Relaxed structures from a DFT study of CF2 adsorbed on fluorinated bixbyite In2O3(111), with 3.4 bridging F per nm²

They can include metastable forms and reference structures, such as a clean host or a free molecule. Learned potentials proposed many of the starting structures, and made any amorphous part.

A slab (CF14In48O66), relaxed in r2SCAN+rVV10 with the first 43 atoms held:
129
Lattice="14.3236 0 0 -7.1618 12.4046 0 0 0 26" pbc="T T F"
F 4.151 0.143 5.001
F 12.12 3.526 5
F 5.206 8.733 5
F -0.077 6.39 5.285
F 1.662 9.144 5.285
F -1.592 9.274 5.285
O 3.451 6.006 5.653
O -3.689 6.41 5.653
O 0.231 12.391 5.653
O 8.844 3.03 5.839
O 5.36 3.228 5.839
O 7.274 6.145 5.839
O 10.521 0.148 5.889
O 2.026 3.216 5.889
O 8.93 9.039 5.889
In -1.907 5.341 6.19
In 3.485 8.084 6.189
In -1.586 11.382 6.19
In 3.672 1.929 6.34
In 7.034 1.99 6.258
In 10.812 2.217 6.339
In 9.079 5.097 6.258
In 5.365 5.315 6.258
In 6.994 8.256 6.339
In -0.003 8.269 6.433
In 1.715 5.209 6.535
In -3.512 8.311 6.535
In 1.789 11.287 6.535
In 0.351 2.24 6.654
In -5.401 10.977 6.654
In 5.042 11.591 6.654
O 1.878 0.639 6.799
O 12.827 1.309 6.797
O 6.772 10.455 6.797
O -0.246 4.362 7.107
O 3.502 10.012 7.106
O -3.265 10.432 7.107
O 5.278 0.785 7.202
O 11.001 4.179 7.202
O 5.2 7.438 7.201
O -1.668 7.31 7.318
O 1.661 7.307 7.317
O -0.001 10.191 7.318
O 7.332 2.219 8.359
O 5.476 4.967 8.359
O 8.736 5.194 8.372
O 3.491 2.37 8.526
O 10.536 1.817 8.576
O 7.452 8.208 8.58
O 1.95 4.902 8.715
O -3.895 8.281 8.739
O 0.304 2.041 8.827
O -5.563 11.152 8.819
O 1.941 11.627 8.757
O 5.233 11.637 8.846
In 2.065 0.879 9.116
In 12.562 1.36 9.094
In 6.882 10.195 9.124
In 5.403 1.336 9.181
In 10.484 4.002 9.201
In 5.589 7.064 9.22
In 0.006 4.159 9.302
In 3.551 10.309 9.307
In -3.564 10.358 9.274
In 7.186 4.122 9.391
In 0.185 10.486 9.41
In 3.831 4.236 9.453
In 1.798 6.939 9.47
In 8.921 6.991 9.538
In -2.042 7.397 9.48
In 8.757 1.166 9.56
O -0.266 6.276 9.839
O 3.914 0.008 9.915
O -1.918 3.394 9.928
O 1.787 9.067 9.904
O -1.616 9.529 9.948
O 5.165 9.039 9.969
O 6.84 0.034 10.129
O 10.851 5.889 10.112
O 3.771 6.465 10.194
O 5.629 3.045 10.414
O 8.899 3.21 10.448
O 7.055 6.047 10.425
O 12.699 0.949 11.233
O 1.654 1.011 11.265
O 7.185 10.509 11.275
O 3.329 4.041 11.449
O -4.045 10.299 11.374
O 0.287 3.946 11.502
O 9.156 7.448 11.635
O 3.609 10.602 11.585
O 8.992 0.629 11.728
O 1.56 6.979 11.898
O -1.898 7.537 11.885
In -0.301 6.022 12.022
In 2.069 9.074 12.03
In 0.037 0.021 12.146
In -1.655 3.042 12.076
In 5.454 9.479 12.085
F 0.33 10.277 12.064
In -3.733 12.38 12.061
In 6.979 0.16 12.243
In -2.187 9.553 12.167
In 10.972 0.201 12.271
In 10.697 6.122 12.251
In 1.887 2.902 12.444
In 3.474 5.949 12.36
In 8.939 2.909 12.541
In 5.194 3.197 12.479
In 7.29 6.274 12.509
In 8.739 9.345 12.452
O -1.957 4.984 12.809
O -1.904 11.533 12.76
O 10.904 2.208 12.936
O 8.958 4.994 12.919
O 5.448 5.252 12.9
O 3.971 8.056 12.89
O 3.662 1.833 13.02
O 6.988 2.15 12.956
O 6.953 8.324 12.992
F 0.016 1.892 13.316
F -5.559 11.478 13.332
F 5.526 11.535 13.295
F -3.784 8.954 13.615
F 2.158 4.693 13.65
O 2.392 9.134 14.105
C 3.471 8.414 14.174
F 3.288 7.208 14.834
F 4.492 9.037 14.843

A slab (CF14In48O66), relaxed in r2SCAN+rVV10 with the first 43 atoms held:
129
Lattice="14.3236 0 0 -7.1618 12.4046 0 0 0 26" pbc="T T F"
F 4.151 0.143 5.001
F 12.12 3.526 5
F 5.206 8.733 5
F -0.077 6.39 5.285
F 1.662 9.144 5.285
F -1.592 9.274 5.285
O 3.451 6.006 5.653
O -3.689 6.41 5.653
O 0.231 12.391 5.653
O 8.844 3.03 5.839
O 5.36 3.228 5.839
O 7.274 6.145 5.839
O 10.521 0.148 5.889
O 2.026 3.216 5.889
O 8.93 9.039 5.889
In -1.907 5.341 6.19
In 3.485 8.084 6.189
In -1.586 11.382 6.19
In 3.672 1.929 6.34
In 7.034 1.99 6.258
In 10.812 2.217 6.339
In 9.079 5.097 6.258
In 5.365 5.315 6.258
In 6.994 8.256 6.339
In -0.003 8.269 6.433
In 1.715 5.209 6.535
In -3.512 8.311 6.535
In 1.789 11.287 6.535
In 0.351 2.24 6.654
In -5.401 10.977 6.654
In 5.042 11.591 6.654
O 1.878 0.639 6.799
O 12.827 1.309 6.797
O 6.772 10.455 6.797
O -0.246 4.362 7.107
O 3.502 10.012 7.106
O -3.265 10.432 7.107
O 5.278 0.785 7.202
O 11.001 4.179 7.202
O 5.2 7.438 7.201
O -1.668 7.31 7.318
O 1.661 7.307 7.317
O -0.001 10.191 7.318
O 7.33 2.212 8.362
O 5.475 4.96 8.358
O 8.735 5.198 8.369
O 3.494 2.37 8.536
O 10.539 1.821 8.575
O 7.458 8.208 8.577
O 1.942 4.894 8.715
O -3.889 8.285 8.744
O 1.942 11.634 8.744
O 0.303 2.037 8.828
O -5.564 11.151 8.826
O 5.24 11.644 8.843
In 2.065 0.879 9.123
In 12.562 1.358 9.103
In 6.879 10.192 9.138
In 5.41 1.33 9.187
In 10.486 4.003 9.199
In 5.587 7.064 9.214
In 0.005 4.152 9.302
In 3.556 10.325 9.307
In -3.562 10.358 9.28
In 7.184 4.125 9.388
In 0.196 10.48 9.398
In 3.826 4.241 9.465
In 1.782 6.939 9.465
In 8.919 6.992 9.538
In -2.043 7.397 9.48
In 8.763 1.169 9.555
O -0.277 6.268 9.833
O 3.919 0.003 9.916
O -1.917 3.393 9.935
O 5.162 9.04 9.941
O 1.783 9.073 9.902
O -1.6 9.527 9.974
O 6.848 0.011 10.143
O 10.849 5.889 10.109
O 3.758 6.465 10.151
O 5.634 3.04 10.418
O 8.898 3.228 10.439
O 7.051 6.051 10.428
O 12.703 0.948 11.248
O 1.66 1.01 11.275
O 7.152 10.473 11.299
O -4.053 10.3 11.382
O 0.295 3.942 11.505
O 3.359 4.097 11.478
O 9.156 7.448 11.636
O 3.621 10.642 11.562
O 9.01 0.673 11.698
O 1.516 6.984 11.909
O -1.92 7.525 11.892
In -0.313 6.014 12.016
In 2.203 9.016 12.01
In 0.037 0.001 12.145
In -1.644 3.031 12.082
In 5.405 9.375 12.097
In -3.718 12.383 12.06
In 10.695 6.107 12.245
In -2.21 9.536 12.18
In 7.029 0.129 12.257
In 10.968 0.204 12.298
In 1.911 2.937 12.446
In 3.533 6.05 12.354
F 0.564 10.28 12.399
In 8.944 2.902 12.524
In 5.21 3.211 12.482
In 7.31 6.271 12.515
In 8.72 9.344 12.455
O -1.874 11.511 12.743
O -1.954 4.974 12.818
O 3.876 8.111 12.83
O 8.972 4.985 12.93
O 5.484 5.257 12.928
O 3.673 1.841 13.016
O 6.997 2.131 12.968
O 10.912 2.224 12.956
O 6.965 8.305 13.049
F 0.027 1.89 13.324
F -5.56 11.474 13.343
F 5.554 11.531 13.337
F -3.799 8.962 13.636
F 2.198 4.736 13.671
O 2.991 11.912 14.481
C 3.581 12.144 15.489
F 11.741 0.549 15.615
F 3.292 11.612 16.638

A slab (CF14In48O66), relaxed in r2SCAN+rVV10 with the first 43 atoms held:
129
Lattice="14.3236 0 0 -7.1618 12.4046 0 0 0 26" pbc="T T F"
F 4.151 0.143 5.001
F 12.12 3.526 5
F 5.206 8.733 5
F -0.077 6.39 5.285
F 1.662 9.144 5.285
F -1.592 9.274 5.285
O 3.451 6.006 5.653
O -3.689 6.41 5.653
O 0.231 12.391 5.653
O 8.844 3.03 5.839
O 5.36 3.228 5.839
O 7.274 6.145 5.839
O 10.521 0.148 5.889
O 2.026 3.216 5.889
O 8.93 9.039 5.889
In -1.907 5.341 6.19
In 3.485 8.084 6.189
In -1.586 11.382 6.19
In 3.672 1.929 6.34
In 7.034 1.99 6.258
In 10.812 2.217 6.339
In 9.079 5.097 6.258
In 5.365 5.315 6.258
In 6.994 8.256 6.339
In -0.003 8.269 6.433
In 1.715 5.209 6.535
In -3.512 8.311 6.535
In 1.789 11.287 6.535
In 0.351 2.24 6.654
In -5.401 10.977 6.654
In 5.042 11.591 6.654
O 1.878 0.639 6.799
O 12.827 1.309 6.797
O 6.772 10.455 6.797
O -0.246 4.362 7.107
O 3.502 10.012 7.106
O -3.265 10.432 7.107
O 5.278 0.785 7.202
O 11.001 4.179 7.202
O 5.2 7.438 7.201
O -1.668 7.31 7.318
O 1.661 7.307 7.317
O -0.001 10.191 7.318
O 5.433 4.94 8.348
O 7.288 2.253 8.356
O 8.747 5.221 8.357
O 7.455 8.218 8.534
O 10.55 1.874 8.562
O 3.47 2.355 8.569
O 1.919 4.89 8.748
O -3.892 8.256 8.72
O 1.957 11.651 8.717
O 0.276 2.046 8.848
O -5.55 11.135 8.848
O 5.259 11.64 8.823
In 12.532 1.334 9.097
In 6.881 10.187 9.129
In 2.055 0.868 9.151
In 5.406 1.298 9.214
In 10.479 4.074 9.227
In -0.056 4.181 9.204
In 5.602 7.076 9.188
In -3.566 10.313 9.33
In 3.572 10.337 9.295
In 7.14 4.143 9.377
In 8.747 1.2 9.478
In 3.801 4.216 9.537
In 1.808 6.952 9.464
In 8.896 6.997 9.481
In -2.049 7.339 9.457
In 0.249 10.478 9.478
O 1.892 9.043 9.806
O 5.188 9.042 9.943
O -1.601 9.425 9.885
O -1.926 3.413 9.991
O -0.283 6.21 9.952
O -3.268 12.372 9.953
O 6.852 0.039 10.145
O 3.803 6.424 10.096
O 10.89 5.929 10.283
O 5.528 3.076 10.43
O 8.868 3.332 10.392
O 7.006 6.041 10.402
O 12.615 0.86 11.245
O 1.665 1.028 11.332
F 0.259 3.798 11.345
O 7.179 10.499 11.282
O 9.091 0.864 11.504
O 9.002 7.569 11.466
O -3.861 10.21 11.541
O 3.635 10.69 11.501
O 3.231 4.209 11.641
O 1.651 7.035 11.817
O 0.356 10.204 11.859
In 12.553 2.818 12.021
In 2.138 9.169 12.002
In -0.134 6.114 12.128
In 5.391 9.455 12.098
In -1.761 9.636 12.066
In -7.155 12.398 12.136
In -3.629 12.352 12.114
In 3.688 6.221 12.231
O -1.788 7.495 12.176
In 7.298 0.008 12.338
In -3.76 6.537 12.426
In 10.78 0.148 12.486
In 1.913 2.882 12.53
In 8.923 2.983 12.465
In 5.257 3.191 12.521
In 7.296 6.336 12.477
In 8.713 9.382 12.462
O 3.838 8.232 12.812
O -1.781 11.61 12.803
O 7.043 2.127 12.917
O 8.99 5.1 12.859
O 5.496 5.272 12.908
O -1.697 4.736 13.041
O 6.923 8.347 13.036
O 3.685 1.86 13.065
O 10.858 2.255 13.055
F -0.049 1.983 13.239
F -5.563 11.481 13.342
F 5.514 11.549 13.339
F 1.091 4.74 13.45
F -4.192 8.317 13.689
F 1.95 11.844 13.662
C -2.185 4.935 14.233
O -2.99 5.792 14.515
F -1.719 4.113 15.147

A slab (F12In48O66), relaxed in r2SCAN+rVV10 with the first 43 atoms held:
126
Lattice="14.3236 0 0 -7.1618 12.4046 0 0 0 26" pbc="T T F"
F 4.151 0.143 5.001
F 12.12 3.526 5
F 5.206 8.733 5
F -0.077 6.39 5.285
F 1.662 9.144 5.285
F -1.592 9.274 5.285
O 3.451 6.006 5.653
O -3.689 6.41 5.653
O 0.231 12.391 5.653
O 8.844 3.03 5.839
O 5.36 3.228 5.839
O 7.274 6.145 5.839
O 10.521 0.148 5.889
O 2.026 3.216 5.889
O 8.93 9.039 5.889
In -1.907 5.341 6.19
In 3.485 8.084 6.189
In -1.586 11.382 6.19
In 3.672 1.929 6.34
In 7.034 1.99 6.258
In 10.812 2.217 6.339
In 9.079 5.097 6.258
In 5.365 5.315 6.258
In 6.994 8.256 6.339
In -0.003 8.269 6.433
In 1.715 5.209 6.535
In -3.512 8.311 6.535
In 1.789 11.287 6.535
In 0.351 2.24 6.654
In -5.401 10.977 6.654
In 5.042 11.591 6.654
O 1.878 0.639 6.799
O 12.827 1.309 6.797
O 6.772 10.455 6.797
O -0.246 4.362 7.107
O 3.502 10.012 7.106
O -3.265 10.432 7.107
O 5.278 0.785 7.202
O 11.001 4.179 7.202
O 5.2 7.438 7.201
O -1.668 7.31 7.318
O 1.661 7.307 7.317
O -0.001 10.191 7.318
O 7.332 2.215 8.361
O 5.481 4.963 8.357
O 8.737 5.193 8.373
O 3.492 2.371 8.527
O 10.537 1.818 8.577
O 7.457 8.209 8.579
O 1.946 4.901 8.715
O -3.893 8.283 8.741
O 0.305 2.041 8.827
O -5.565 11.152 8.822
O 1.942 11.628 8.753
O 5.233 11.64 8.845
In 2.064 0.88 9.117
In 12.564 1.36 9.093
In 6.88 10.195 9.131
In 5.405 1.334 9.182
In 10.485 4.002 9.201
In 5.593 7.065 9.218
In 0.006 4.158 9.301
In 3.552 10.308 9.309
In -3.565 10.36 9.276
In 7.187 4.122 9.393
In 0.188 10.485 9.403
In 3.83 4.239 9.452
In 1.794 6.941 9.473
In 8.921 6.991 9.539
In -2.043 7.399 9.48
In 8.759 1.165 9.56
O -0.274 6.273 9.832
O 3.914 0.008 9.916
O -1.917 3.394 9.93
O 1.779 9.074 9.919
O 5.169 9.04 9.961
O -1.61 9.532 9.959
O 6.841 0.025 10.134
O 10.851 5.889 10.112
O 3.773 6.458 10.171
O 5.631 3.041 10.414
O 8.899 3.21 10.448
O 7.057 6.049 10.427
O 12.706 0.951 11.232
O 1.653 1.014 11.268
O 7.172 10.502 11.287
O -4.048 10.301 11.375
O 0.29 3.947 11.505
O 3.334 4.051 11.452
O 9.159 7.449 11.635
O 3.61 10.609 11.567
O 8.993 0.63 11.727
O 1.553 6.973 11.867
O -1.902 7.537 11.889
In -0.305 6.022 12.012
In 2.086 9.063 12.046
In 0.037 0.016 12.149
In -1.651 3.04 12.077
In 5.434 9.459 12.103
In -3.736 12.384 12.061
In 6.981 0.157 12.246
In 10.697 6.12 12.249
In -2.192 9.555 12.171
F 0.358 10.27 12.207
In 10.977 0.201 12.258
In 3.483 5.969 12.349
In 1.892 2.913 12.446
In 8.94 2.907 12.54
In 5.197 3.199 12.479
In 7.295 6.278 12.514
In 8.736 9.346 12.453
O -1.955 4.983 12.81
O -1.908 11.537 12.759
O 10.906 2.205 12.935
O 8.963 4.992 12.922
O 5.463 5.246 12.9
O 4.052 7.992 12.878
O 3.66 1.839 13.024
O 6.99 2.146 12.961
O 6.966 8.326 13.017
F 0.019 1.893 13.318
F -5.558 11.483 13.337
F 5.516 11.533 13.304
F -3.782 8.962 13.622
F 2.178 4.721 13.658
O 3.089 8.7 13.806

A slab (F12In48O66), relaxed in r2SCAN+rVV10 with the first 43 atoms held:
126
Lattice="14.3236 0 0 -7.1618 12.4046 0 0 0 26" pbc="T T F"
F 4.151 0.143 5.001
F 12.12 3.526 5
F 5.206 8.733 5
F -0.077 6.39 5.285
F 1.662 9.144 5.285
F -1.592 9.274 5.285
O 3.451 6.006 5.653
O -3.689 6.41 5.653
O 0.231 12.391 5.653
O 8.844 3.03 5.839
O 5.36 3.228 5.839
O 7.274 6.145 5.839
O 10.521 0.148 5.889
O 2.026 3.216 5.889
O 8.93 9.039 5.889
In -1.907 5.341 6.19
In 3.485 8.084 6.189
In -1.586 11.382 6.19
In 3.672 1.929 6.34
In 7.034 1.99 6.258
In 10.812 2.217 6.339
In 9.079 5.097 6.258
In 5.365 5.315 6.258
In 6.994 8.256 6.339
In -0.003 8.269 6.433
In 1.715 5.209 6.535
In -3.512 8.311 6.535
In 1.789 11.287 6.535
In 0.351 2.24 6.654
In -5.401 10.977 6.654
In 5.042 11.591 6.654
O 1.878 0.639 6.799
O 12.827 1.309 6.797
O 6.772 10.455 6.797
O -0.246 4.362 7.107
O 3.502 10.012 7.106
O -3.265 10.432 7.107
O 5.278 0.785 7.202
O 11.001 4.179 7.202
O 5.2 7.438 7.201
O -1.668 7.31 7.318
O 1.661 7.307 7.317
O -0.001 10.191 7.318
O 5.422 4.937 8.35
O 7.288 2.25 8.361
O 8.731 5.203 8.353
O 7.448 8.206 8.537
O 10.573 1.877 8.584
O 3.472 2.35 8.581
O -3.917 8.259 8.711
O 1.962 11.653 8.719
O 1.93 4.882 8.75
O -5.555 11.116 8.833
O 5.266 11.651 8.841
O 0.291 2.051 8.859
In 2.062 0.836 9.098
In 6.876 10.175 9.129
In 5.411 1.295 9.216
In 12.551 1.347 9.153
In 10.496 4.054 9.23
In -0.043 4.184 9.229
In 5.592 7.067 9.187
In -3.573 10.308 9.304
In 3.574 10.339 9.299
In 7.142 4.138 9.384
In 1.814 6.948 9.444
In 8.755 1.207 9.488
In 8.888 6.975 9.478
In -2.084 7.372 9.455
In 0.258 10.487 9.47
In 3.804 4.214 9.55
O 1.899 9.023 9.824
O -1.605 9.481 9.823
O -0.271 6.267 9.851
O 5.176 9.03 9.938
O -3.256 12.351 9.926
O 6.856 0.044 10.149
O -1.881 3.429 10.051
O 3.786 6.41 10.124
O 10.87 5.909 10.224
O 5.515 3.081 10.438
O 8.873 3.328 10.407
O 6.975 6.029 10.407
O 1.656 0.881 11.253
O 12.634 0.931 11.317
O 7.177 10.467 11.279
F 0.461 3.95 11.422
O 9.091 0.849 11.503
O 8.991 7.515 11.469
O -3.88 10.179 11.523
O 3.639 10.685 11.499
O 3.215 4.195 11.711
O 0.359 10.193 11.832
O 1.601 6.985 11.941
O -1.913 7.593 11.927
In -0.298 6.274 11.993
In 2.133 9.159 12.013
In -1.762 9.667 12.004
In 12.525 2.925 12.147
In 5.388 9.444 12.094
In -3.615 12.267 12.08
In 3.687 6.22 12.249
In 7.138 12.359 12.152
In 1.985 2.67 12.313
In 0.148 12.4 12.339
In 10.532 6.416 12.406
In 10.786 0.148 12.481
In 8.927 2.979 12.496
In 5.284 3.173 12.535
In 7.258 6.323 12.486
In 8.719 9.325 12.47
O 3.83 8.228 12.811
O -1.767 11.587 12.808
O 7.047 2.098 12.931
O 8.866 5.06 12.902
O 5.464 5.256 12.937
O 3.736 1.77 12.987
O -1.322 4.775 13.026
O 6.907 8.332 13.041
O 10.833 2.209 13.078
F 0.094 1.997 13.217
F -5.574 11.444 13.336
F 5.509 11.507 13.351
O -2.618 5.157 13.604
F 1.947 11.797 13.643
F -4.218 8.213 13.698
